Relaxed crystal structures

ZnAlSbTe (Pmn21), relaxed in r2SCAN+rVV10:
{"group": "Pmn2_1", "cell": {"a": 4.332, "b": 8.657, "c": 6.113}, "sites": [["Al", "2a", 0, 0.1216, 0], ["Zn", "2a", 0, 0.6336, 0.0063], ["Sb", "2a", 0, 0.8722, 0.7486], ["Te", "2a", 0, 0.3791, 0.7598]]}
